Relaxed structures from a DFT study of an adatom of N on free-standing monolayer 2H-MoS2

They can include metastable forms and reference structures, such as a clean host or a free molecule. Learned potentials proposed many of the starting structures, and made any amorphous part.

A slab (Mo36NS72, charge +1, net moment 2 μB), relaxed in HSE06:
109
Lattice="18.902 0 0 -9.451 16.3696 0 0 0 19" pbc="T T F"
S 0.008 1.819 7.193
S 3.153 1.82 7.185
S 6.302 1.82 7.175
S 9.45 1.82 7.175
S 12.6 1.82 7.185
S 15.744 1.819 7.193
S -1.575 4.538 7.187
S 1.578 4.547 7.181
S 4.728 4.547 7.175
S 7.876 4.547 7.173
S 11.025 4.547 7.175
S 14.174 4.547 7.181
S -3.151 7.272 7.176
S 0.001 7.272 7.177
S 3.151 7.275 7.176
S 6.302 7.274 7.175
S 9.45 7.274 7.175
S 12.601 7.275 7.175
S -4.728 10.004 7.177
S -1.575 10.004 7.175
S 1.578 10.005 7.177
S 4.727 10.001 7.181
S 7.876 10.001 7.185
S 11.025 10.001 7.181
S -6.308 12.736 7.187
S -3.152 12.734 7.177
S 0.003 12.734 7.177
S 3.158 12.736 7.188
S 6.305 12.725 7.193
S 9.448 12.725 7.193
S -7.872 15.467 7.193
S -4.724 15.463 7.181
S -1.575 15.461 7.175
S 1.574 15.463 7.181
S 4.722 15.467 7.193
S 7.876 15.46 7.26
Mo 3.161 0.002 8.738
Mo 6.304 0.002 8.725
Mo 9.448 0.002 8.725
Mo 12.591 0.002 8.738
Mo 1.582 2.736 8.738
Mo 4.73 2.731 8.727
Mo 7.876 2.729 8.723
Mo 11.022 2.731 8.727
Mo 14.17 2.736 8.738
Mo 17.327 2.722 8.742
Mo 0.003 5.456 8.729
Mo 3.154 5.458 8.725
Mo 6.302 5.456 8.723
Mo 9.45 5.456 8.723
Mo 12.598 5.458 8.725
Mo 15.749 5.456 8.729
Mo -4.726 8.184 8.724
Mo -1.575 8.184 8.723
Mo 1.576 8.184 8.724
Mo 4.726 8.181 8.725
Mo 7.876 8.179 8.727
Mo 11.026 8.181 8.725
Mo -3.151 10.913 8.723
Mo 0.001 10.913 8.723
Mo 3.152 10.911 8.729
Mo 6.297 10.903 8.738
Mo 9.455 10.903 8.738
Mo 12.6 10.911 8.729
Mo -4.724 13.643 8.729
Mo -1.575 13.642 8.724
Mo 1.574 13.643 8.729
Mo 4.731 13.644 8.742
Mo 11.022 13.644 8.742
Mo 0.044 0.025 8.761
Mo 15.708 0.025 8.761
Mo 7.876 13.591 8.761
S 0.017 1.85 10.298
S 3.165 1.827 10.283
S 6.306 1.821 10.274
S 9.446 1.821 10.274
S 12.587 1.827 10.283
S 15.735 1.85 10.298
S 7.876 4.547 10.272
S -1.575 4.552 10.279
S 1.583 4.559 10.279
S 4.73 4.55 10.274
S 11.022 4.55 10.274
S 14.169 4.56 10.279
S -3.15 7.278 10.273
S 0 7.278 10.273
S 3.151 7.275 10.273
S 6.301 7.27 10.274
S 9.451 7.27 10.274
S 12.601 7.275 10.273
S -4.723 10.002 10.273
S -1.575 10.003 10.27
S 1.573 10.002 10.273
S 4.719 9.991 10.279
S 7.876 9.987 10.283
S 11.033 9.991 10.279
S -6.296 12.729 10.279
S -3.148 12.731 10.273
S -0.002 12.731 10.273
S 3.146 12.729 10.28
S 6.282 12.702 10.298
S 9.47 12.702 10.298
S -7.84 15.459 10.298
S -4.711 15.46 10.279
S -1.575 15.46 10.273
S 1.561 15.46 10.279
S 4.69 15.458 10.298
S 7.876 15.459 10.253
N 7.875 15.459 11.827

A slab (Mo36NS72, net moment 1 μB), relaxed in HSE06:
109
Lattice="18.902 0 0 -9.451 16.3696 0 0 0 19" pbc="T T F"
S 0.002 1.836 7.201
S 3.151 1.82 7.214
S 6.302 1.819 7.214
S 9.452 1.819 7.215
S 12.602 1.818 7.218
S 15.747 1.824 7.213
S -1.576 4.549 7.217
S 4.726 4.548 7.213
S 7.876 4.547 7.214
S 11.027 4.547 7.215
S 14.176 4.549 7.217
S 1.576 4.551 7.215
S -3.15 7.276 7.217
S 0 7.276 7.216
S 3.149 7.276 7.215
S 6.3 7.274 7.213
S 9.452 7.274 7.213
S 12.603 7.275 7.216
S -4.724 10.003 7.217
S -1.575 10.004 7.218
S 1.574 10.004 7.216
S 4.722 10 7.213
S 7.875 10.003 7.212
S 11.031 10 7.213
S -6.299 12.731 7.217
S -3.149 12.731 7.217
S 0 12.732 7.217
S 3.148 12.732 7.217
S 6.285 12.721 7.198
S 9.467 12.722 7.203
S -7.862 15.454 7.206
S -4.721 15.459 7.214
S -1.574 15.459 7.216
S 1.573 15.46 7.216
S 4.719 15.462 7.213
S 7.87 15.465 7.237
Mo 0.023 0.028 8.746
Mo 7.865 13.606 8.741
Mo 3.155 -0.001 8.759
Mo 6.302 0 8.763
Mo 9.45 0 8.764
Mo 15.73 0.014 8.77
Mo -1.573 2.727 8.762
Mo 1.573 2.732 8.761
Mo 4.726 2.729 8.761
Mo 7.876 2.728 8.762
Mo 11.026 2.729 8.763
Mo 14.178 2.733 8.765
Mo -3.151 5.458 8.765
Mo 0.001 5.458 8.764
Mo 3.151 5.457 8.762
Mo 6.301 5.457 8.761
Mo 9.451 5.456 8.762
Mo 12.601 5.457 8.764
Mo -4.725 8.185 8.765
Mo -1.575 8.185 8.765
Mo 1.575 8.185 8.764
Mo 4.726 8.184 8.762
Mo 7.876 8.184 8.76
Mo 11.027 8.184 8.762
Mo -6.3 10.912 8.764
Mo -3.15 10.913 8.765
Mo 0 10.913 8.765
Mo 3.15 10.912 8.763
Mo 6.296 10.913 8.759
Mo 9.455 10.91 8.757
Mo -7.876 13.642 8.762
Mo -4.724 13.641 8.764
Mo -1.575 13.641 8.765
Mo 1.574 13.642 8.765
Mo 4.728 13.64 8.761
Mo 3.147 16.366 8.765
S 0.002 1.821 10.313
S 3.152 1.819 10.308
S 6.301 1.82 10.31
S 9.45 1.82 10.311
S 12.6 1.82 10.312
S 15.75 1.83 10.316
S -1.574 4.546 10.311
S 1.577 4.549 10.311
S 4.727 4.547 10.31
S 7.876 4.547 10.309
S 11.025 4.548 10.311
S 14.175 4.551 10.313
S -3.15 7.276 10.313
S 0.001 7.276 10.313
S 3.151 7.275 10.311
S 6.302 7.275 10.309
S 9.45 7.275 10.309
S 12.601 7.276 10.312
S -4.726 10.004 10.313
S -1.575 10.004 10.313
S 1.576 10.003 10.312
S 4.726 10.002 10.309
S 7.876 10.003 10.306
S 11.026 10.002 10.31
S -6.302 12.733 10.31
S -3.15 12.732 10.313
S 0 12.732 10.314
S 3.152 12.731 10.31
S 6.301 12.729 10.31
S 9.448 12.724 10.305
S 7.899 15.441 10.277
S -7.87 15.466 10.307
S -4.724 15.461 10.311
S -1.576 15.461 10.312
S 1.572 15.46 10.313
S 4.715 15.457 10.315
N 7.796 15.506 11.802

A slab (Mo36NS72, charge -1), relaxed in r2SCAN+rVV10:
109
Lattice="19.0338 0 0 -9.5169 16.4837 0 0 0 19" pbc="T T F"
S 3.169 1.829 7.21
S 6.344 1.829 7.214
S 9.518 1.829 7.214
S 12.693 1.829 7.21
S -0.002 1.856 7.188
S 15.864 1.857 7.189
S -1.586 4.586 7.215
S 1.584 4.585 7.213
S 4.756 4.579 7.214
S 7.931 4.579 7.215
S 11.106 4.579 7.215
S 14.278 4.585 7.214
S -3.171 7.329 7.22
S -0.001 7.329 7.22
S 3.169 7.328 7.218
S 6.343 7.328 7.215
S 9.519 7.328 7.215
S 12.693 7.328 7.219
S -4.754 10.072 7.22
S -1.586 10.073 7.222
S 1.583 10.072 7.22
S 4.752 10.071 7.214
S 7.931 10.077 7.21
S 11.11 10.072 7.214
S -6.338 12.817 7.215
S -3.17 12.817 7.22
S -0.002 12.817 7.22
S 3.166 12.817 7.215
S 6.322 12.809 7.188
S 9.54 12.81 7.189
S -7.909 15.553 7.188
S -4.753 15.563 7.213
S -1.586 15.564 7.218
S 1.582 15.563 7.213
S 4.738 15.553 7.189
S 7.931 15.568 7.205
Mo 0.023 0.012 8.724
Mo 15.839 0.013 8.725
Mo 7.931 13.71 8.725
Mo -1.586 2.747 8.761
Mo 1.579 2.749 8.761
Mo 4.756 2.745 8.766
Mo 7.931 2.746 8.769
Mo 11.106 2.746 8.767
Mo 14.283 2.749 8.761
Mo -3.171 5.497 8.773
Mo 0 5.497 8.773
Mo 3.17 5.495 8.771
Mo 6.344 5.495 8.769
Mo 9.518 5.495 8.769
Mo 12.692 5.495 8.771
Mo -4.756 8.243 8.776
Mo -1.586 8.242 8.778
Mo 1.585 8.243 8.776
Mo 4.757 8.243 8.771
Mo 7.931 8.245 8.767
Mo 11.105 8.243 8.772
Mo -6.341 10.988 8.773
Mo -3.171 10.988 8.778
Mo -0.001 10.988 8.778
Mo 3.17 10.988 8.773
Mo 6.339 10.994 8.761
Mo 9.523 10.994 8.761
Mo -7.93 13.736 8.761
Mo -4.755 13.734 8.773
Mo -1.586 13.734 8.776
Mo 1.584 13.734 8.773
Mo 4.758 13.736 8.761
Mo -6.346 16.476 8.761
Mo -3.173 16.481 8.771
Mo 0.001 16.481 8.771
Mo 3.174 16.476 8.761
S -0.004 1.813 10.313
S 3.165 1.826 10.316
S 6.342 1.831 10.324
S 9.52 1.831 10.324
S 12.698 1.826 10.316
S 15.866 1.814 10.313
S -1.586 4.571 10.324
S 1.584 4.573 10.325
S 4.757 4.576 10.324
S 7.931 4.578 10.323
S 11.105 4.576 10.324
S 14.279 4.574 10.325
S -3.172 7.325 10.333
S 0 7.325 10.333
S 3.173 7.325 10.328
S 6.346 7.328 10.324
S 9.516 7.328 10.324
S 12.689 7.325 10.329
S -4.759 10.074 10.333
S -1.586 10.073 10.334
S 1.587 10.074 10.333
S 4.761 10.078 10.325
S 7.931 10.083 10.316
S 11.101 10.078 10.326
S -6.35 12.824 10.324
S -3.173 12.821 10.333
S 0.001 12.821 10.332
S 3.179 12.824 10.324
S 6.358 12.833 10.314
S 9.504 12.833 10.313
S -7.948 15.573 10.313
S -4.764 15.568 10.325
S -1.586 15.568 10.328
S 1.592 15.568 10.325
S 4.776 15.573 10.313
S 7.931 15.567 10.326
N 7.932 15.568 11.812

A slab (Mo36NS72, charge -1), relaxed in HSE06:
109
Lattice="18.902 0 0 -9.451 16.3696 0 0 0 19" pbc="T T F"
S -0.002 1.846 7.204
S 3.149 1.818 7.228
S 6.301 1.816 7.235
S 9.451 1.816 7.235
S 12.603 1.818 7.228
S 15.754 1.846 7.204
S 4.724 4.548 7.235
S 7.876 4.547 7.236
S 11.028 4.548 7.235
S -1.575 4.556 7.233
S 1.574 4.555 7.232
S 14.178 4.555 7.232
S -3.149 7.28 7.241
S -0.001 7.28 7.241
S 3.147 7.277 7.239
S 6.299 7.276 7.235
S 9.453 7.276 7.235
S 12.605 7.277 7.239
S -4.721 10.003 7.241
S -1.575 10.004 7.244
S 1.571 10.003 7.241
S 4.718 10.001 7.232
S 7.876 10.006 7.228
S 11.034 10.001 7.232
S -6.292 12.727 7.233
S -3.147 12.728 7.241
S -0.003 12.728 7.241
S 3.142 12.727 7.233
S 6.276 12.72 7.204
S 9.476 12.72 7.204
S -7.853 15.444 7.204
S 4.703 15.444 7.204
S -4.719 15.455 7.232
S -1.575 15.456 7.239
S 1.569 15.455 7.232
S 7.876 15.46 7.214
Mo 0.021 0.012 8.73
Mo 15.731 0.012 8.73
Mo 7.876 13.617 8.73
Mo -1.575 2.729 8.768
Mo 1.569 2.73 8.769
Mo 4.724 2.727 8.778
Mo 7.876 2.727 8.782
Mo 11.028 2.727 8.778
Mo 14.183 2.73 8.77
Mo -3.15 5.459 8.784
Mo 0 5.459 8.784
Mo 3.149 5.457 8.783
Mo 6.3 5.457 8.782
Mo 9.452 5.457 8.782
Mo 12.603 5.457 8.783
Mo -4.724 8.186 8.789
Mo -1.575 8.186 8.791
Mo 1.574 8.186 8.789
Mo 4.724 8.186 8.783
Mo 7.876 8.187 8.778
Mo 11.028 8.186 8.783
Mo -6.298 10.912 8.784
Mo -3.149 10.912 8.791
Mo -0.001 10.912 8.791
Mo 3.148 10.912 8.784
Mo 6.296 10.918 8.77
Mo 9.456 10.918 8.77
Mo -7.875 13.641 8.768
Mo -4.723 13.639 8.784
Mo -1.575 13.639 8.789
Mo 1.573 13.639 8.784
Mo 4.725 13.641 8.768
Mo -6.302 16.363 8.769
Mo -3.151 16.368 8.783
Mo 0.001 16.368 8.783
Mo 3.152 16.362 8.77
S -0.004 1.8 10.311
S 3.141 1.813 10.317
S 6.297 1.819 10.328
S 9.455 1.819 10.328
S 12.611 1.813 10.317
S 15.756 1.8 10.311
S -1.575 4.538 10.326
S 1.572 4.541 10.327
S 4.724 4.544 10.328
S 7.876 4.547 10.328
S 11.028 4.544 10.328
S 14.18 4.541 10.327
S -3.15 7.273 10.337
S 0 7.273 10.337
S 3.152 7.275 10.333
S 6.302 7.278 10.328
S 9.45 7.278 10.328
S 12.6 7.275 10.333
S -4.727 10.004 10.337
S -1.575 10.004 10.339
S 1.577 10.004 10.337
S 4.73 10.009 10.327
S 7.876 10.014 10.317
S 11.022 10.009 10.327
S -6.308 12.736 10.326
S -3.152 12.733 10.337
S 0.002 12.733 10.337
S 3.158 12.736 10.326
S 6.315 12.745 10.311
S 9.437 12.745 10.311
S -7.894 15.466 10.311
S -4.732 15.461 10.327
S -1.575 15.461 10.333
S 1.582 15.461 10.327
S 4.744 15.466 10.311
S 7.876 15.46 10.322
N 7.876 15.461 11.796

A slab (Mo36NS72, charge -2, net moment 1 μB), relaxed in r2SCAN+rVV10:
109
Lattice="19.0338 0 0 -9.5169 16.4837 0 0 0 19" pbc="T T F"
S 9.498 1.838 7.636
S 12.677 1.833 7.627
S 11.085 4.59 7.633
S 14.269 4.59 7.627
S -3.166 7.333 7.632
S 12.674 7.342 7.636
S -4.752 10.076 7.639
S -1.572 10.069 7.64
S 0.013 12.812 7.64
S -1.584 15.562 7.639
S 1.584 15.559 7.631
S 6.315 1.836 7.68
S 15.863 1.83 7.655
S 1.59 4.546 7.72
S -1.578 4.592 7.657
S 4.742 4.569 7.7
S 7.908 4.586 7.662
S 0.017 7.318 7.662
S 3.178 7.313 7.687
S 6.339 7.329 7.684
S 9.501 7.343 7.662
S 1.604 10.063 7.661
S 4.774 10.077 7.686
S 7.931 10.094 7.7
S 11.084 10.098 7.68
S -6.33 12.823 7.688
S -3.168 12.818 7.656
S 3.188 12.812 7.662
S 6.376 12.834 7.719
S -4.751 15.556 7.686
S 4.752 15.555 7.656
S 0.002 1.811 7.765
S 3.147 1.808 7.754
S 9.526 12.855 7.754
S 7.95 15.577 7.764
S -7.969 15.591 7.939
Mo 9.522 -0.001 9.185
Mo 12.671 0.002 9.187
Mo 15.809 0.003 9.23
Mo 7.925 2.75 9.208
Mo 11.092 2.752 9.18
Mo 14.255 2.76 9.182
Mo 17.418 2.792 9.23
Mo -3.182 5.51 9.188
Mo -0.005 5.503 9.233
Mo 6.338 5.495 9.235
Mo 9.509 5.5 9.203
Mo 12.681 5.503 9.18
Mo -4.755 8.24 9.186
Mo -1.582 8.243 9.197
Mo 1.589 8.242 9.224
Mo 4.756 8.245 9.239
Mo 7.928 8.248 9.235
Mo 11.099 8.247 9.209
Mo -6.32 10.97 9.216
Mo -3.155 10.977 9.196
Mo 0.009 10.984 9.2
Mo 3.175 10.988 9.224
Mo -4.732 13.724 9.239
Mo -1.567 13.728 9.196
Mo 1.589 13.734 9.197
Mo 4.749 13.737 9.232
Mo -3.143 16.471 9.215
Mo 1.569 2.749 9.32
Mo 4.749 2.748 9.265
Mo 3.17 5.496 9.257
Mo 6.343 10.992 9.256
Mo 9.513 10.997 9.265
Mo -7.859 13.663 9.322
Mo 7.921 13.753 9.32
Mo -6.241 16.459 9.322
Mo 18.924 0.062 9.432
S 9.523 1.831 10.742
S 12.671 1.841 10.733
S 11.104 4.579 10.738
S 14.259 4.591 10.734
S -3.177 7.331 10.744
S 12.693 7.323 10.742
S 1.58 15.57 10.744
S 6.367 1.823 10.779
S 15.81 1.861 10.762
S -1.622 4.621 10.773
S 1.574 4.613 10.824
S 4.764 4.586 10.808
S 7.938 4.576 10.767
S -0.009 7.342 10.772
S 3.166 7.338 10.794
S 6.346 7.326 10.789
S 9.524 7.322 10.768
S -4.73 10.05 10.754
S -1.577 10.068 10.752
S 1.582 10.076 10.77
S 4.747 10.074 10.794
S 7.927 10.066 10.808
S 11.121 10.058 10.78
S -6.261 12.732 10.825
S -3.131 12.797 10.761
S 0.011 12.816 10.752
S 3.155 12.823 10.772
S 6.31 12.815 10.824
S -4.638 15.541 10.826
S -1.551 15.557 10.753
S 4.705 15.578 10.773
S 3.181 1.826 10.854
S -0.092 1.954 10.855
S 9.527 12.817 10.854
S 7.777 15.587 10.856
S -7.484 15.311 11.141
N -8.82 16.084 11.373

A slab (Mo36NS72, charge -2, net moment 1 μB), relaxed in r2SCAN+rVV10:
109
Lattice="19.0338 0 0 -9.5169 16.4837 0 0 0 19" pbc="T T F"
S 9.498 1.835 7.637
S 12.677 1.83 7.628
S 11.086 4.587 7.634
S 14.27 4.588 7.628
S -3.165 7.331 7.633
S 12.675 7.339 7.637
S -4.75 10.074 7.64
S -1.571 10.066 7.641
S 0.013 12.81 7.641
S -1.583 15.559 7.64
S 1.585 15.557 7.633
S 6.316 1.833 7.681
S 15.864 1.829 7.655
S 1.592 4.544 7.72
S -1.577 4.59 7.657
S 4.743 4.567 7.701
S 7.909 4.583 7.663
S 0.017 7.316 7.663
S 3.179 7.31 7.688
S 6.341 7.327 7.685
S 9.502 7.341 7.663
S 1.606 10.061 7.662
S 4.775 10.074 7.687
S 7.932 10.092 7.701
S 11.086 10.095 7.681
S -6.328 12.819 7.688
S -3.167 12.816 7.658
S 3.189 12.809 7.663
S 6.377 12.831 7.72
S -4.75 15.553 7.688
S 4.752 15.553 7.657
S 0.003 1.809 7.766
S 3.148 1.806 7.755
S 9.527 12.853 7.755
S 7.951 15.575 7.765
S -7.968 15.588 7.94
Mo 12.672 0 9.188
Mo 15.81 0.001 9.231
Mo 7.926 2.747 9.21
Mo 11.093 2.749 9.181
Mo 14.255 2.758 9.183
Mo 17.419 2.79 9.231
Mo -3.181 5.508 9.189
Mo -0.003 5.501 9.233
Mo 6.339 5.493 9.236
Mo 9.51 5.498 9.204
Mo 12.682 5.501 9.181
Mo -4.754 8.238 9.187
Mo -1.581 8.24 9.198
Mo 1.59 8.239 9.225
Mo 4.757 8.242 9.24
Mo 7.929 8.246 9.236
Mo 11.1 8.245 9.21
Mo -6.318 10.968 9.217
Mo -3.153 10.975 9.197
Mo 0.011 10.982 9.201
Mo 3.176 10.985 9.225
Mo -4.731 13.72 9.241
Mo -1.565 13.726 9.197
Mo 1.59 13.732 9.198
Mo 4.75 13.735 9.233
Mo -3.142 16.469 9.217
Mo 0.005 16.48 9.187
Mo 1.569 2.747 9.321
Mo 4.75 2.745 9.266
Mo 3.171 5.493 9.257
Mo 6.344 10.989 9.257
Mo 9.514 10.995 9.266
Mo -7.856 13.66 9.323
Mo 7.922 13.75 9.32
Mo -6.241 16.456 9.323
Mo 18.926 0.06 9.432
S 9.524 1.829 10.743
S 12.672 1.838 10.735
S 11.105 4.577 10.739
S 14.26 4.589 10.735
S -3.176 7.329 10.745
S 12.694 7.32 10.743
S 1.581 15.568 10.745
S 6.368 1.821 10.78
S 15.811 1.859 10.763
S -1.621 4.619 10.774
S 1.575 4.61 10.824
S 4.765 4.584 10.809
S 7.939 4.573 10.769
S -0.008 7.339 10.773
S 3.167 7.335 10.795
S 6.347 7.323 10.79
S 9.525 7.32 10.769
S -4.729 10.047 10.755
S -1.575 10.065 10.753
S 1.584 10.074 10.771
S 4.748 10.072 10.795
S 7.928 10.064 10.808
S 11.123 10.056 10.78
S -6.26 12.729 10.826
S -3.129 12.795 10.763
S 0.012 12.814 10.753
S 3.156 12.82 10.773
S 6.311 12.812 10.824
S -4.637 15.539 10.827
S -1.549 15.554 10.755
S 4.706 15.576 10.773
S 3.182 1.823 10.855
S -0.092 1.953 10.856
S 9.528 12.815 10.855
S 7.778 15.585 10.856
S -7.482 15.308 11.141
N -8.818 16.079 11.372

A slab (Mo36NS72, charge -2, net moment 1 μB), relaxed in r2SCAN+rVV10:
109
Lattice="19.0338 0 0 -9.5169 16.4837 0 0 0 19" pbc="T T F"
S 3.167 1.829 7.209
S 6.344 1.828 7.214
S 9.519 1.829 7.214
S 12.693 1.829 7.208
S -0.002 1.855 7.187
S 15.865 1.854 7.188
S -1.587 4.585 7.214
S 1.584 4.583 7.213
S 4.757 4.58 7.214
S 7.93 4.579 7.215
S 11.106 4.578 7.215
S 14.278 4.584 7.213
S -3.171 7.328 7.221
S 0 7.329 7.221
S 3.169 7.327 7.219
S 6.343 7.327 7.214
S 9.519 7.329 7.215
S 12.691 7.328 7.219
S -4.755 10.073 7.221
S -1.587 10.073 7.224
S 1.583 10.071 7.221
S 4.753 10.073 7.213
S 7.93 10.079 7.209
S 11.109 10.071 7.213
S -6.34 12.817 7.215
S -3.17 12.817 7.22
S -0.001 12.818 7.221
S 3.166 12.818 7.213
S 6.324 12.811 7.187
S 9.538 12.812 7.188
S -7.912 15.553 7.187
S -4.754 15.564 7.212
S -1.587 15.565 7.218
S 1.583 15.562 7.213
S 4.741 15.554 7.188
S 7.93 15.568 7.205
Mo 0.021 0.012 8.724
Mo 15.841 0.011 8.725
Mo 7.929 13.713 8.725
Mo -1.584 2.745 8.758
Mo 1.576 2.747 8.758
Mo 4.755 2.746 8.764
Mo 7.931 2.746 8.767
Mo 11.107 2.744 8.764
Mo 14.283 2.747 8.758
Mo -3.172 5.495 8.771
Mo -0.001 5.496 8.771
Mo 3.171 5.494 8.769
Mo 6.344 5.495 8.767
Mo 9.518 5.495 8.767
Mo 12.692 5.494 8.769
Mo -4.757 8.242 8.775
Mo -1.586 8.242 8.776
Mo 1.586 8.242 8.774
Mo 4.758 8.243 8.769
Mo 7.93 8.246 8.764
Mo 11.104 8.244 8.769
Mo -6.344 10.988 8.77
Mo -3.172 10.989 8.776
Mo 0 10.988 8.776
Mo 3.17 10.99 8.77
Mo 6.34 10.997 8.758
Mo 9.523 10.997 8.758
Mo -7.932 13.738 8.757
Mo -4.757 13.736 8.77
Mo -1.586 13.735 8.774
Mo 1.586 13.735 8.77
Mo 4.761 13.735 8.757
Mo -6.349 16.474 8.757
Mo -3.174 16.482 8.768
Mo 0.001 16.481 8.768
Mo 3.176 16.477 8.757
S -0.004 1.814 10.31
S 3.162 1.826 10.31
S 6.342 1.831 10.319
S 9.521 1.832 10.319
S 12.697 1.826 10.312
S 15.867 1.813 10.309
S -1.587 4.57 10.32
S 1.584 4.571 10.32
S 4.758 4.576 10.319
S 7.93 4.579 10.319
S 11.105 4.574 10.319
S 14.279 4.573 10.321
S -3.172 7.323 10.328
S 0.001 7.324 10.328
S 3.173 7.325 10.324
S 6.346 7.328 10.319
S 9.516 7.33 10.319
S 12.687 7.326 10.324
S -4.76 10.075 10.328
S -1.587 10.073 10.33
S 1.588 10.073 10.328
S 4.763 10.08 10.32
S 7.93 10.084 10.311
S 11.099 10.078 10.321
S -6.353 12.825 10.319
S -3.174 12.821 10.328
S 0.003 12.822 10.327
S 3.179 12.825 10.319
S 6.357 12.833 10.31
S 9.505 12.834 10.309
S -7.948 15.572 10.309
S -4.764 15.569 10.32
S -1.587 15.569 10.323
S 1.593 15.567 10.32
S 4.776 15.572 10.308
S 7.931 15.569 10.326
N 7.932 15.571 11.813

A slab (Mo36NS72, net moment 1 μB), relaxed in r2SCAN+rVV10:
109
Lattice="19.0338 0 0 -9.5169 16.4837 0 0 0 19" pbc="T T F"
S 0.009 1.837 7.288
S 3.169 1.841 7.38
S 6.343 1.834 7.403
S 9.516 1.833 7.409
S 12.689 1.833 7.4
S 15.856 1.833 7.365
S -1.588 4.584 7.359
S 1.593 4.571 7.38
S 4.759 4.578 7.401
S 7.93 4.579 7.409
S 11.101 4.578 7.406
S 14.273 4.579 7.39
S -3.173 7.326 7.394
S 0.003 7.329 7.39
S 3.174 7.323 7.403
S 6.344 7.325 7.409
S 9.516 7.325 7.409
S 12.688 7.326 7.403
S -4.759 10.073 7.402
S -1.585 10.074 7.401
S 1.588 10.073 7.405
S 4.759 10.072 7.408
S 7.93 10.071 7.406
S 11.103 10.072 7.403
S -6.344 12.819 7.394
S -3.171 12.821 7.401
S 0.001 12.821 7.406
S 3.173 12.82 7.405
S 6.345 12.819 7.399
S 9.516 12.818 7.389
S -7.926 15.563 7.358
S -4.754 15.569 7.39
S -1.585 15.57 7.405
S 1.586 15.569 7.406
S 4.755 15.566 7.391
S 7.929 15.562 7.363
Mo 0.006 0.037 8.878
Mo 3.16 0.004 8.931
Mo 15.873 0.006 8.928
Mo -1.55 2.733 8.88
Mo 1.546 2.725 8.915
Mo 14.289 2.747 8.943
Mo -3.164 5.483 8.938
Mo -0.002 5.481 8.931
Mo -7.936 13.749 8.937
Mo 7.938 13.748 8.942
Mo 6.339 0.002 8.956
Mo 9.517 0.001 8.963
Mo 12.696 0.002 8.955
Mo 4.746 2.745 8.951
Mo 7.927 2.747 8.964
Mo 11.107 2.747 8.962
Mo 3.164 5.484 8.951
Mo 6.341 5.492 8.963
Mo 9.517 5.494 8.965
Mo 12.693 5.493 8.956
Mo -4.756 8.239 8.956
Mo -1.585 8.236 8.95
Mo 1.585 8.236 8.955
Mo 4.757 8.238 8.963
Mo 7.931 8.242 8.964
Mo 11.104 8.242 8.961
Mo -6.346 10.992 8.955
Mo -3.173 10.989 8.957
Mo 0 10.987 8.96
Mo 3.174 10.989 8.962
Mo 6.347 10.992 8.961
Mo 9.517 10.993 8.956
Mo -4.762 13.74 8.95
Mo -1.587 13.737 8.96
Mo 1.588 13.737 8.961
Mo 4.764 13.74 8.955
N -0.034 1.809 10.064
S 3.132 1.826 10.491
S 6.331 1.831 10.514
S 9.519 1.832 10.518
S 12.708 1.834 10.509
S 15.916 1.838 10.477
S -1.567 4.529 10.474
S 1.562 4.546 10.49
S 4.746 4.572 10.512
S 7.928 4.577 10.52
S 11.109 4.578 10.517
S 14.29 4.573 10.503
S -3.165 7.31 10.503
S -0.003 7.306 10.501
S 3.165 7.314 10.513
S 6.342 7.324 10.52
S 9.519 7.327 10.52
S 12.694 7.324 10.514
S -4.759 10.073 10.512
S -1.587 10.067 10.511
S 1.585 10.067 10.514
S 4.76 10.074 10.518
S 7.934 10.079 10.517
S 11.103 10.078 10.513
S -6.355 12.834 10.503
S -3.178 12.823 10.511
S 0 12.82 10.516
S 3.179 12.824 10.515
S 6.357 12.835 10.508
S 9.519 12.836 10.502
S -7.965 15.609 10.473
S -4.778 15.574 10.501
S -1.591 15.569 10.515
S 1.593 15.571 10.515
S 4.779 15.579 10.501
S 7.965 15.612 10.475
S 0.041 1.854 11.712
